Relaxed structures from a DFT study of one HF molecule in amorphous SiOCN with 11% H (modelled as Si40O40N18C10H14)

They can include metastable forms, forms that only their symmetry keeps from distorting, and reference structures, such as a clean host or a free molecule. Many lattices were held, and may come from another functional. Learned potentials proposed many of the starting structures, and made any amorphous part.

A cell of the film with one added HF (10 C, 1 F, 15 H, 18 N, 40 O and 40 Si atoms), relaxed in r2SCAN+rVV10:
124
Lattice="11.6475 0.0188 0.1176 0.0186 11.5256 -0.0268 0.1177 -0.0266 11.4698" pbc="T T T"
O 2.378 11.367 0.005
O 0.138 4.117 0.334
H 6.231 3.092 0.384
Si 7.419 5.04 0.418
N 4.076 5.794 0.392
Si 5.235 7.086 0.609
C 9.299 5.104 0.74
O 11.59 6.919 0.731
O 7.441 9.303 0.732
Si 8.041 7.806 0.763
O 0.083 0.778 0.881
Si 10.331 3.56 0.94
Si 8.101 10.793 0.942
N 6.842 6.569 1.028
H 3.69 8.885 1.002
N 6.585 3.675 1.152
Si 11.229 10.794 1.267
C 4.414 8.38 1.649
Si 3.406 5.131 1.843
O 1.791 5.266 1.817
N 9.63 10.485 1.821
Si 0.712 6.494 2.032
H 5.126 9.152 1.95
O 7.19 0.067 2.062
N 9.051 7.66 2.127
O 3.999 3.649 2.153
O 0.681 10.255 2.187
Si 9.388 5.994 2.386
Si 5.578 3.34 2.533
H 11.322 2.209 2.747
C 10.582 3.018 2.765
N 1.683 7.77 2.803
Si 9.509 9.119 2.898
Si 3.443 7.679 3.047
O 5.645 1.812 3.088
H 9.652 2.569 3.149
O 3.852 6.09 3.072
O 8.298 5.171 3.285
C 10.969 5.996 3.267
Si 6.391 0.39 3.442
Si 0.835 9.173 3.361
O 5.357 10.663 3.662
O 5.926 4.351 3.773
N 10.871 8.786 3.893
O 8.258 9.323 3.925
Si 11.092 4.34 4.045
Si 7.032 5.4 4.254
O 6.688 6.994 4.287
H 1.798 3.993 4.365
Si 10.671 7.244 4.631
N 3.887 8.34 4.559
O 1.575 9.95 4.563
H 8.482 0.35 4.721
N 0.935 4.287 4.814
Si 7.708 8.146 4.92
Si 4.939 9.689 4.912
C 7.439 0.556 5.002
H 7.408 1.602 5.343
O 10.058 4.473 5.338
N 9.108 7.121 5.423
O 0.17 6.905 5.602
O 7.516 5 5.797
O 2.626 6.125 5.838
Si 1.101 5.597 5.924
C 6.566 9.23 5.93
Si 3.351 7.552 6.043
Si 2.237 10.175 6.005
N 3.921 10.581 5.991
Si 9.072 5.48 6.15
Si 7.072 11.032 6.491
O 4.738 7.203 6.774
O 1.386 11.373 6.754
H 6.754 4.222 6.942
N 2.342 8.668 6.92
O 5.778 0.203 7.334
Si 5.943 8.162 7.291
H 3.632 2.028 7.409
O 0.656 5.219 7.43
Si 4.546 10.722 7.603
F 6.395 3.811 7.735
O 8.196 11.05 7.656
N 9.53 5.238 7.78
H 2.257 3.046 7.884
O 6.853 7.04 8.101
Si 1.807 0.573 8.218
C 2.83 2.149 8.152
N 5.299 9.321 8.345
H 8.886 5.66 8.454
Si 11.062 4.979 8.557
Si 2.313 9.12 8.582
C 3.093 10.852 8.742
O 9.521 1.427 8.878
O 0.756 9.237 8.977
O 4.644 5.786 9.095
Si 8.865 11.453 9.074
O 9.989 10.287 9.194
N 11.556 3.487 9.328
Si 6.175 6.315 9.42
C 0.438 0.586 9.552
H 7.184 4.272 9.609
O 3.189 8.234 9.647
Si 10.761 2.009 9.751
O 11.045 6.032 9.809
Si 11.475 10.377 9.79
Si 3.511 2.34 9.889
Si 4.754 8.776 9.853
O 2.199 4.966 10.091
N 7.147 5.12 10.181
O 4.419 3.597 10.274
Si 3.823 5.108 10.316
O 4.46 1.101 10.369
Si 3.725 11.196 10.427
Si 1.118 3.8 10.475
N 5.764 7.609 10.49
H 6.914 11.237 10.588
C 7.932 0.066 10.752
H 7.842 1.145 10.934
N 2.073 2.424 10.89
O 4.758 10.053 10.876
O 9.226 7.518 10.997
Si 1.313 0.915 11.161
O 10.109 2.356 11.269
Si 10.421 6.393 11.258
O 11.46 9.955 11.35

A cell of the film with one added HF (10 C, 1 F, 15 H, 18 N, 40 O and 40 Si atoms), relaxed in r2SCAN+rVV10:
124
Lattice="11.6475 0.0188 0.1176 0.0186 11.5256 -0.0268 0.1177 -0.0266 11.4698" pbc="T T T"
O 2.368 11.364 0.011
O 0.141 4.125 0.335
H 6.247 3.08 0.377
Si 7.423 5.038 0.41
N 4.076 5.803 0.391
Si 5.238 7.089 0.61
C 9.301 5.109 0.739
O 11.591 6.925 0.734
O 7.442 9.304 0.722
Si 8.047 7.808 0.76
O 0.077 0.777 0.884
Si 10.334 3.566 0.941
Si 8.102 10.793 0.941
N 6.847 6.571 1.012
H 3.699 8.891 1.008
N 6.589 3.675 1.142
Si 11.221 10.793 1.267
C 4.42 8.381 1.655
Si 3.405 5.135 1.842
O 1.79 5.271 1.817
N 9.625 10.487 1.828
Si 0.709 6.497 2.036
H 5.134 9.15 1.959
O 7.185 0.063 2.059
O 4 3.653 2.143
N 9.049 7.664 2.128
O 0.677 10.249 2.181
Si 9.381 5.995 2.391
Si 5.58 3.349 2.526
H 11.325 2.216 2.748
C 10.583 3.024 2.765
N 1.684 7.773 2.807
Si 9.507 9.12 2.905
Si 3.442 7.68 3.049
O 5.642 1.816 3.079
H 9.653 2.573 3.147
O 3.85 6.093 3.073
O 8.287 5.174 3.279
C 10.965 6.001 3.269
Si 6.384 0.395 3.433
Si 0.832 9.174 3.362
O 5.351 10.668 3.661
O 5.923 4.358 3.761
N 10.87 8.788 3.898
O 8.257 9.322 3.934
Si 11.088 4.345 4.05
Si 7.035 5.389 4.281
O 6.685 6.992 4.294
H 1.8 4.01 4.354
Si 10.665 7.244 4.641
N 3.886 8.344 4.562
O 1.579 9.964 4.556
H 8.475 0.361 4.713
N 0.937 4.293 4.811
Si 7.712 8.134 4.922
Si 4.939 9.69 4.909
C 7.431 0.562 4.997
H 7.401 1.608 5.34
O 10.062 4.476 5.344
N 9.109 7.122 5.434
O 0.178 6.914 5.601
O 7.511 4.996 5.801
O 2.628 6.129 5.843
Si 1.101 5.601 5.924
C 6.565 9.234 5.93
Si 3.347 7.558 6.044
Si 2.236 10.186 6
N 3.928 10.589 5.993
Si 9.044 5.459 6.156
Si 7.084 11.021 6.473
O 4.728 7.224 6.792
O 1.391 11.386 6.753
N 2.337 8.68 6.914
O 5.774 0.225 7.337
Si 5.945 8.171 7.296
H 3.622 2.034 7.408
O 0.659 5.224 7.43
Si 4.533 10.718 7.608
O 8.176 11.079 7.662
N 9.533 5.231 7.784
H 2.258 3.051 7.9
H 6.229 1.552 8.132
O 6.855 7.057 8.108
Si 1.804 0.579 8.224
C 2.833 2.154 8.164
N 5.312 9.34 8.35
H 8.876 5.619 8.465
F 6.572 2.325 8.591
Si 11.062 4.983 8.555
Si 2.305 9.122 8.577
C 3.088 10.854 8.746
O 9.538 1.432 8.87
O 0.752 9.239 8.98
O 4.666 5.757 9.086
Si 8.869 11.472 9.075
O 9.986 10.296 9.174
N 11.565 3.491 9.328
Si 6.183 6.321 9.421
C 0.439 0.588 9.555
H 7.138 4.227 9.639
O 3.192 8.23 9.628
Si 10.767 2.018 9.751
O 11.054 6.033 9.811
Si 11.467 10.382 9.786
Si 3.513 2.339 9.906
Si 4.751 8.779 9.85
O 2.206 4.966 10.088
N 7.147 5.107 10.165
O 4.417 3.594 10.301
Si 3.83 5.106 10.319
O 4.455 1.093 10.376
Si 3.714 11.192 10.436
Si 1.12 3.805 10.476
N 5.757 7.609 10.487
H 6.922 11.248 10.587
C 7.941 0.075 10.754
H 7.847 1.153 10.932
N 2.07 2.424 10.897
O 4.746 10.048 10.882
O 9.231 7.52 10.994
Si 1.307 0.916 11.166
O 10.115 2.362 11.268
Si 10.426 6.395 11.258
O 11.439 9.961 11.346

A cell of the film with one added HF (10 C, 1 F, 15 H, 18 N, 40 O and 40 Si atoms), relaxed in r2SCAN+rVV10:
124
Lattice="11.6475 0.0188 0.1176 0.0186 11.5256 -0.0268 0.1177 -0.0266 11.4698" pbc="T T T"
O 2.369 11.367 0.008
O 0.14 4.127 0.333
H 6.219 3.111 0.369
Si 7.433 5.052 0.417
N 4.094 5.783 0.385
Si 5.239 7.092 0.609
C 9.304 5.108 0.745
O 11.592 6.922 0.743
O 7.441 9.306 0.727
Si 8.05 7.813 0.765
O 0.071 0.775 0.882
Si 10.338 3.563 0.949
Si 8.103 10.794 0.944
N 6.846 6.578 1.015
H 3.678 8.876 1
N 6.579 3.69 1.137
Si 11.222 10.79 1.268
C 4.406 8.378 1.648
Si 3.402 5.147 1.835
O 1.794 5.269 1.804
N 9.625 10.486 1.829
H 5.113 9.156 1.945
Si 0.706 6.488 2.046
O 7.183 0.072 2.055
O 3.994 3.639 2.144
N 9.051 7.662 2.132
O 0.678 10.231 2.171
Si 9.38 5.993 2.398
Si 5.604 3.35 2.53
H 11.361 2.233 2.746
H 2.898 2.566 2.746
C 10.59 3.013 2.767
N 1.683 7.761 2.816
Si 9.509 9.119 2.908
O 5.637 1.819 3.072
H 9.671 2.534 3.14
O 3.861 6.089 3.065
Si 3.442 7.678 3.053
F 2.203 2.092 3.201
O 8.273 5.176 3.275
C 10.962 5.989 3.277
Si 6.385 0.392 3.436
Si 0.832 9.169 3.361
O 5.35 10.669 3.657
O 5.916 4.365 3.761
N 10.87 8.782 3.9
O 8.256 9.328 3.929
Si 11.075 4.329 4.06
Si 7.028 5.403 4.283
O 6.681 7.003 4.285
H 1.699 3.713 4.542
Si 10.664 7.239 4.643
N 3.89 8.341 4.561
O 1.575 9.956 4.556
H 8.473 0.356 4.712
N 0.913 4.292 4.823
Si 7.706 8.146 4.922
Si 4.937 9.695 4.911
C 7.43 0.568 4.994
H 7.406 1.616 5.327
O 10.016 4.461 5.332
N 9.103 7.126 5.43
O 0.172 6.892 5.602
O 7.493 5.013 5.809
O 2.635 6.128 5.845
Si 1.111 5.591 5.925
C 6.564 9.243 5.928
Si 3.349 7.56 6.046
Si 2.232 10.187 5.997
N 3.919 10.587 5.99
Si 9.035 5.468 6.151
Si 7.065 11.046 6.486
O 4.733 7.224 6.791
O 1.38 11.38 6.755
N 2.334 8.678 6.913
O 5.77 0.222 7.33
Si 5.944 8.182 7.292
H 3.618 2.025 7.408
O 0.682 5.232 7.446
Si 4.542 10.733 7.601
O 8.185 11.078 7.654
N 9.54 5.262 7.781
H 2.248 3.048 7.892
O 6.863 7.067 8.105
Si 1.799 0.574 8.221
C 2.823 2.151 8.158
N 5.306 9.341 8.349
H 8.939 5.758 8.444
Si 11.073 4.992 8.554
Si 2.307 9.124 8.574
C 3.089 10.856 8.743
O 9.518 1.442 8.88
O 0.754 9.242 8.981
O 4.68 5.759 9.083
Si 8.866 11.465 9.07
O 9.99 10.298 9.172
N 11.562 3.494 9.326
Si 6.192 6.339 9.42
C 0.435 0.592 9.557
H 7.323 4.311 9.595
O 3.189 8.23 9.63
Si 10.763 2.019 9.753
O 11.054 6.037 9.816
Si 4.747 8.784 9.847
Si 11.468 10.383 9.787
Si 3.502 2.333 9.895
O 2.216 4.961 10.087
N 7.172 5.141 10.171
O 4.43 3.584 10.263
Si 3.841 5.099 10.307
O 4.454 1.098 10.375
Si 3.714 11.194 10.43
Si 1.12 3.807 10.475
N 5.754 7.615 10.489
H 6.92 11.244 10.589
C 7.939 0.07 10.753
H 7.851 1.148 10.941
N 2.072 2.428 10.902
O 4.744 10.051 10.883
O 9.235 7.523 11
Si 1.305 0.918 11.172
O 10.111 2.366 11.269
Si 10.429 6.396 11.265
O 11.435 9.959 11.345

A cell of the film with one added HF (10 C, 1 F, 15 H, 18 N, 40 O and 40 Si atoms), relaxed in r2SCAN+rVV10:
124
Lattice="11.6475 0.0188 0.1176 0.0186 11.5256 -0.0268 0.1177 -0.0266 11.4698" pbc="T T T"
O 2.357 11.351 -0.003
H 6.226 3.082 0.38
O 0.138 4.106 0.357
Si 7.418 5.031 0.423
N 4.073 5.777 0.388
Si 5.226 7.076 0.61
C 9.297 5.096 0.742
O 11.587 6.906 0.74
O 7.431 9.289 0.734
Si 8.037 7.796 0.766
O 0.071 0.764 0.879
Si 10.324 3.547 0.942
Si 8.092 10.78 0.942
N 6.836 6.56 1.019
H 3.682 8.874 1.001
N 6.581 3.666 1.146
Si 11.218 10.778 1.258
C 4.405 8.368 1.649
Si 3.404 5.115 1.843
O 1.787 5.245 1.837
N 9.621 10.471 1.819
Si 0.708 6.478 2.038
H 5.118 9.139 1.95
O 7.183 0.054 2.062
O 3.997 3.633 2.148
N 9.046 7.647 2.13
O 0.673 10.229 2.171
Si 9.377 5.982 2.393
Si 5.578 3.331 2.534
H 11.307 2.203 2.762
C 10.559 3.005 2.773
N 1.678 7.751 2.805
Si 9.5 9.11 2.9
Si 3.438 7.664 3.046
O 5.642 1.802 3.086
O 3.851 6.077 3.068
H 9.632 2.546 3.15
O 8.288 5.159 3.286
C 10.965 5.985 3.278
Si 6.385 0.378 3.442
Si 0.827 9.157 3.354
O 5.35 10.651 3.66
O 5.92 4.345 3.765
N 10.863 8.774 3.891
O 8.249 9.312 3.925
Si 11.039 4.334 4.051
Si 7.028 5.382 4.281
O 6.683 6.984 4.279
H 1.751 4.027 4.353
O 1.576 9.93 4.55
Si 10.651 7.24 4.641
N 3.886 8.321 4.557
H 8.474 0.333 4.727
N 0.894 4.232 4.868
Si 7.697 8.133 4.918
Si 4.934 9.676 4.91
C 7.43 0.545 5.002
H 7.407 1.593 5.337
O 10.038 4.471 5.356
N 9.098 7.119 5.434
O 0.164 6.908 5.602
O 7.497 4.997 5.808
O 2.615 6.106 5.814
H 0.529 2.974 5.883
Si 1.084 5.611 5.945
C 6.556 9.22 5.928
Si 3.349 7.534 6.037
Si 2.228 10.146 5.998
N 3.91 10.561 5.986
Si 9.027 5.466 6.164
F 0.186 2.264 6.464
Si 7.057 11.024 6.49
O 4.731 7.183 6.778
O 1.372 11.319 6.755
N 2.334 8.639 6.913
O 5.758 0.198 7.329
Si 5.932 8.154 7.288
H 3.622 2.014 7.408
O 0.654 5.216 7.443
Si 4.527 10.712 7.599
O 8.171 11.052 7.663
N 9.525 5.253 7.792
H 2.245 3.029 7.89
O 6.851 7.044 8.107
Si 1.777 0.571 8.191
C 2.823 2.136 8.153
N 5.286 9.311 8.341
H 8.918 5.74 8.457
Si 11.053 4.973 8.569
Si 2.298 9.11 8.572
C 3.074 10.844 8.734
O 9.496 1.431 8.886
O 0.741 9.225 8.97
O 4.663 5.747 9.087
Si 8.854 11.451 9.073
O 9.976 10.284 9.18
N 11.543 3.496 9.355
Si 6.178 6.32 9.424
C 0.423 0.581 9.543
H 7.293 4.286 9.604
O 3.174 8.216 9.635
Si 10.753 2.006 9.74
O 11.046 6.037 9.813
Si 4.734 8.766 9.846
Si 11.462 10.372 9.777
Si 3.494 2.319 9.891
O 2.199 4.952 10.097
N 7.158 5.121 10.175
O 4.416 3.573 10.264
Si 3.825 5.087 10.314
O 4.446 1.083 10.372
Si 3.704 11.18 10.418
Si 1.109 3.793 10.489
N 5.745 7.599 10.49
H 6.904 11.225 10.591
C 7.923 0.053 10.754
H 7.833 1.131 10.943
N 2.061 2.412 10.895
O 4.735 10.038 10.874
O 9.223 7.511 11.001
Si 1.295 0.902 11.154
O 10.104 2.347 11.269
Si 10.419 6.387 11.263
O 11.441 9.948 11.337

A cell of the film with one added HF (10 C, 1 F, 15 H, 18 N, 40 O and 40 Si atoms), relaxed in r2SCAN+rVV10:
124
Lattice="11.6475 0.0188 0.1176 0.0186 11.5256 -0.0268 0.1177 -0.0266 11.4698" pbc="T T T"
O 2.37 11.392 0.006
O 0.143 4.143 0.346
H 6.233 3.121 0.392
Si 7.43 5.067 0.437
N 4.086 5.811 0.396
Si 5.237 7.11 0.623
O 7.443 9.325 0.74
C 9.306 5.13 0.757
O 11.596 6.944 0.751
Si 8.05 7.832 0.779
O 0.08 0.802 0.889
Si 10.337 3.584 0.962
N 6.846 6.597 1.03
H 3.69 8.909 1.013
Si 8.105 10.814 0.958
N 6.588 3.704 1.159
Si 11.229 10.817 1.282
C 4.413 8.404 1.66
O 1.796 5.29 1.826
N 9.632 10.504 1.833
Si 3.41 5.152 1.852
H 5.127 9.175 1.96
O 7.192 0.089 2.073
Si 0.712 6.513 2.054
N 9.054 7.684 2.144
O 4.005 3.671 2.157
O 0.688 10.272 2.191
Si 9.386 6.016 2.41
Si 5.585 3.369 2.547
H 11.32 2.226 2.779
C 10.583 3.038 2.782
N 1.685 7.791 2.822
Si 9.511 9.144 2.919
O 5.653 1.838 3.096
O 3.857 6.115 3.076
Si 3.443 7.702 3.059
H 9.655 2.586 3.168
O 8.289 5.194 3.294
C 10.97 6.013 3.288
Si 0.831 9.194 3.37
Si 6.401 0.418 3.456
O 5.361 10.691 3.674
O 5.924 4.382 3.78
N 10.874 8.803 3.906
O 8.257 9.346 3.94
Si 11.086 4.353 4.071
Si 7.037 5.414 4.296
O 6.69 7.017 4.303
H 1.798 4.016 4.375
N 3.89 8.364 4.572
O 1.575 9.978 4.571
H 8.495 0.385 4.749
Si 10.671 7.263 4.653
N 0.937 4.307 4.831
Si 7.713 8.163 4.933
Si 4.95 9.712 4.92
C 7.446 0.586 5.013
F 10.92 0.58 5.362
H 7.414 1.634 5.351
O 10.063 4.499 5.368
N 9.113 7.148 5.444
O 0.183 6.934 5.614
O 7.513 5.024 5.819
H 11.659 0.337 5.911
Si 1.104 5.619 5.936
O 2.635 6.141 5.852
C 6.569 9.259 5.941
Si 2.254 10.177 6.005
N 3.924 10.607 5.998
Si 3.36 7.567 6.052
Si 9.047 5.492 6.166
Si 7.076 11.065 6.497
O 1.367 11.395 6.741
O 4.742 7.233 6.796
N 2.343 8.685 6.927
O 5.773 0.239 7.339
Si 5.949 8.196 7.302
H 3.611 2.046 7.401
O 0.667 5.248 7.447
Si 4.548 10.75 7.609
O 8.179 11.081 7.681
N 9.535 5.285 7.8
H 2.239 3.067 7.885
O 6.865 7.086 8.121
Si 1.797 0.598 8.231
C 2.816 2.172 8.15
N 5.297 9.352 8.355
H 8.926 5.771 8.462
Si 11.066 5.014 8.567
Si 2.307 9.138 8.587
C 3.081 10.874 8.737
O 9.513 1.458 8.894
O 0.75 9.263 8.98
O 4.678 5.789 9.096
Si 8.861 11.482 9.089
O 9.986 10.315 9.2
N 11.557 3.516 9.336
Si 6.193 6.359 9.436
C 0.431 0.611 9.556
H 7.308 4.325 9.614
O 3.186 8.253 9.65
Si 10.756 2.042 9.762
O 11.058 6.058 9.829
Si 11.469 10.4 9.801
Si 3.499 2.36 9.891
Si 4.748 8.801 9.859
O 2.212 4.986 10.094
N 7.169 5.158 10.187
O 4.426 3.61 10.258
Si 3.837 5.126 10.32
O 4.451 1.121 10.359
Si 3.713 11.219 10.426
Si 1.118 3.831 10.483
N 5.757 7.637 10.504
H 6.916 11.268 10.608
C 7.937 0.092 10.77
N 2.069 2.449 10.895
O 4.743 10.078 10.881
H 7.852 1.17 10.96
O 9.236 7.544 11.012
Si 1.305 0.941 11.169
O 10.112 2.386 11.281
Si 10.429 6.418 11.278
O 11.461 9.983 11.36

A cell of the film with one added HF (10 C, 1 F, 15 H, 18 N, 40 O and 40 Si atoms), relaxed in r2SCAN+rVV10:
124
Lattice="11.8071 -0.0246 -0.1788 -0.0242 11.4162 0.0065 -0.1796 0.0069 11.4107" pbc="T T T"
O 5.9 7.716 -0.068
Si 10.047 10.135 -0.098
C 0.736 0.801 0.046
C 2.243 3.489 0.043
Si 5.21 6.208 -0.033
C 3.325 6.583 0.35
Si 9.025 7.559 0.302
Si 7.701 4.767 0.353
Si 10.772 3.939 0.459
N 1.545 9.351 0.646
C 4.288 9.601 0.649
H 3.85 10.593 0.559
O 3.989 1.273 0.752
N 6.095 5.088 1.044
Si 1.273 2.34 1.097
Si 2.964 8.418 1.135
Si 2.637 5.115 1.32
H 5.144 9.637 1.335
C 9.184 4.321 1.381
N 10.85 10.024 1.415
Si 0.689 10.671 1.374
O 11.751 3.091 1.496
H 9.049 3.372 1.918
N 9.229 7.68 1.976
H 9.297 5.111 2.137
Si 3.851 1.648 2.319
O 2.298 2.215 2.393
Si 5.388 4.234 2.402
O 3.851 4.751 2.369
H 0.316 5.442 2.358
O 5.132 2.606 2.531
Si 10.471 8.738 2.505
H 8.433 7.616 2.617
C 1.359 5.548 2.655
O 2.728 8.09 2.708
O 1.265 11.1 2.843
O 0.054 7.984 2.922
Si 1.45 7.278 3.311
O 3.792 0.435 3.387
H 1.542 4.804 3.44
H 8.388 1.828 3.639
N 6.379 4.421 3.748
H 6.72 5.381 3.871
F 7.256 7.124 3.908
O 9.905 9.266 3.937
Si 2.337 0.053 4.075
H 9.303 3.269 4.068
C 8.617 2.512 4.471
H 1.689 2.319 4.577
O 10.354 0.274 4.897
H 7.638 7.144 4.869
O 1.575 7.555 4.919
O 2.544 10.085 4.907
Si 7.048 3.406 4.964
C 1.69 1.41 5.193
Si 10.431 10.102 5.198
H 0.628 1.172 5.326
Si 1.589 9.015 5.644
Si 9.547 1.474 5.678
O 6.038 2.348 5.698
O 0.117 9.672 5.723
O 7.464 4.53 6.046
H 0.749 6.327 6.15
N 8.145 7.155 6.231
H 9.024 7.678 6.17
O 9.477 9.753 6.471
O 10.681 2.255 6.559
O 9.954 5.049 6.623
O 8.49 0.724 6.674
Si 8.419 5.51 6.833
Si 2.337 1.935 6.878
N 0.761 5.656 6.91
O 3.902 1.565 7.004
N 6.803 9.781 6.957
O 2.394 3.557 7.074
O 5.607 7.318 7.115
O 2.065 8.714 7.135
Si 5.448 1.979 7.165
O 3.575 5.901 7.248
Si 7.02 8.089 7.21
Si 8.31 10.628 7.214
Si 2.217 5.082 7.575
Si 11.223 5.155 7.639
O 4.054 10.307 7.768
O 6.067 0.665 7.892
Si 11.512 2.132 7.956
N 1.212 1.319 8.097
O 5.81 3.217 8.142
Si 5.628 10.531 8.066
Si 4.599 6.693 8.247
O 8.008 5.381 8.382
Si 2.87 9.354 8.37
N -0.03 3.758 8.718
O 10.696 6.253 8.741
N 7.575 7.921 8.835
O 8.476 10.512 8.826
O 10.66 1.173 8.953
N 2.092 5.316 9.297
C 3.7 7.995 9.279
N 1.77 10.222 9.404
Si 7.305 6.368 9.471
Si 1.63 0.513 9.627
Si 5.836 3.903 9.601
C 5.519 5.721 9.571
Si 7.618 9.408 9.691
N 5.955 9.926 9.665
O 3.078 1.244 9.811
Si 0.992 4.266 10.116
Si 2.437 6.836 10.068
N 0.884 7.589 10.088
Si 11.31 6.578 10.211
O 11.051 9.813 10.188
Si 0.769 9.249 10.447
O 4.727 3.154 10.501
O 7.216 3.747 10.503
Si 4.864 8.898 10.542
Si 10.633 1.259 10.576
O 10.161 2.783 10.828
Si 3.453 2.327 10.951
N 7.995 6.265 11.028
O 9.473 0.281 11.12
N 8.471 9.162 11.133
N -0.187 5.09 11.15
O 10.389 7.408 11.212

A cell of the film with one added HF (10 C, 1 F, 15 H, 18 N, 40 O and 40 Si atoms), relaxed in r2SCAN+rVV10:
124
Lattice="11.8071 -0.0246 -0.1788 -0.0242 11.4162 0.0065 -0.1796 0.0069 11.4107" pbc="T T T"
O 10.581 7.389 -0.132
O 5.903 7.722 -0.055
Si 10.048 10.137 -0.096
C 0.742 0.8 0.05
Si 5.218 6.21 -0.032
C 2.256 3.484 0.054
Si 7.717 4.772 0.346
Si 9.018 7.565 0.299
C 3.333 6.58 0.358
Si 10.783 3.934 0.48
N 1.549 9.355 0.647
H 3.847 10.596 0.566
C 4.288 9.606 0.656
O 4.038 1.297 0.768
Si 1.286 2.336 1.108
N 6.117 5.101 1.059
Si 2.962 8.418 1.142
Si 2.649 5.114 1.333
H 5.145 9.651 1.341
C 9.191 4.323 1.382
N 10.848 10.027 1.421
Si 0.692 10.672 1.378
O 11.761 3.078 1.51
H 9.045 3.366 1.903
N 9.185 7.708 1.986
H 9.313 5.092 2.157
Si 3.878 1.662 2.335
O 2.32 2.216 2.399
Si 5.41 4.254 2.422
O 3.872 4.765 2.382
H 0.326 5.406 2.395
Si 10.472 8.735 2.51
O 5.157 2.626 2.571
H 8.352 7.809 2.559
C 1.372 5.532 2.664
O 2.717 8.083 2.711
O 1.279 11.102 2.842
O 0.047 7.97 2.896
Si 1.435 7.262 3.311
O 3.81 0.441 3.395
H 1.57 4.803 3.461
H 8.392 1.737 3.618
N 6.391 4.443 3.79
O 9.906 9.259 3.946
H 9.288 3.208 3.993
H 6.734 5.383 3.981
Si 2.352 0.052 4.077
F 10.478 5.588 4.193
C 8.615 2.453 4.424
H 1.675 2.31 4.58
O 10.379 0.266 4.905
O 1.567 7.552 4.917
O 2.557 10.079 4.902
Si 7.072 3.356 4.96
H 10.395 5.313 5.112
C 1.696 1.403 5.199
Si 10.441 10.093 5.211
H 0.639 1.147 5.337
H 8.787 7.563 5.633
Si 1.599 9.011 5.641
Si 9.557 1.465 5.669
O 6.033 2.323 5.687
O 0.13 9.67 5.721
O 7.57 4.403 6.071
H 0.741 6.351 6.175
N 8.072 7.109 6.194
O 9.484 9.756 6.476
O 10.677 2.27 6.556
O 9.979 5.1 6.624
O 8.498 0.728 6.671
Si 8.4 5.533 6.804
Si 2.336 1.947 6.881
N 0.757 5.691 6.946
N 6.811 9.785 6.943
O 3.9 1.585 7.024
O 2.372 3.573 7.056
O 5.582 7.365 7.138
O 2.077 8.708 7.132
Si 5.453 1.976 7.167
Si 7.037 8.081 7.167
Si 8.316 10.628 7.21
O 3.578 5.904 7.261
Si 2.217 5.091 7.585
Si 11.231 5.185 7.687
O 4.056 10.306 7.767
O 6.066 0.661 7.892
Si 11.509 2.145 7.958
N 1.215 1.338 8.109
O 5.824 3.222 8.133
Si 5.634 10.523 8.056
Si 4.596 6.71 8.258
O 7.997 5.388 8.355
Si 2.871 9.355 8.371
N -0.034 3.769 8.732
O 10.673 6.254 8.793
N 7.579 7.924 8.814
O 8.475 10.52 8.823
O 10.662 1.183 8.956
N 2.096 5.314 9.309
C 3.691 8 9.296
N 1.764 10.224 9.398
Si 7.312 6.379 9.453
Si 1.632 0.516 9.633
Si 5.844 3.911 9.591
C 5.525 5.729 9.573
Si 7.622 9.403 9.673
N 5.956 9.921 9.66
O 3.085 1.231 9.834
Si 1 4.265 10.133
Si 2.437 6.836 10.081
N 0.881 7.585 10.105
O 11.05 9.805 10.193
Si 11.313 6.577 10.255
Si 0.771 9.249 10.449
O 4.728 3.164 10.485
O 7.22 3.752 10.501
Si 4.866 8.903 10.546
Si 10.639 1.262 10.58
O 10.174 2.786 10.838
Si 3.469 2.329 10.958
N 8.004 6.27 11.014
O 9.478 0.283 11.122
N 8.475 9.161 11.12
N -0.171 5.086 11.176
